Relaxed point defects in YNiTl (P-62m)

Each is one defect in a periodic cell, named by the atoms that it adds and removes. Nearby atoms may have rearranged, and its site needn't be the most stable one. Unless it was free, the lattice is the bulk crystal's, which may come from another functional.

One interstitial H atom (HNi6Tl6Y6), relaxed in r2SCAN with the lattice free:
19
Lattice="0 0 -7.5269 -3.759 -6.5108 0 -3.759 6.5108 0" pbc="T T T"
H -3.713 -2.188 -7.48
Ni -7.472 -0.018 -7.48
Y -4.435 0.017 -7.48
Y -1.503 2.595 -7.48
Y -5.201 3.846 -7.48
Ni -3.713 -2.188 -5.733
Tl -6.498 -1.721 -5.59
Tl -1.916 -0.009 -5.59
Tl -6.483 1.678 -5.59
Ni -3.713 2.153 -5.562
Y -5.199 -3.856 -3.717
Y -1.525 -2.641 -3.717
Y -4.414 -0.066 -3.717
Ni -7.472 -0.018 -3.717
Ni -3.713 2.153 -1.871
Tl -6.498 -1.721 -1.843
Tl -1.916 -0.009 -1.843
Tl -6.483 1.678 -1.843
Ni -3.713 -2.188 -1.701
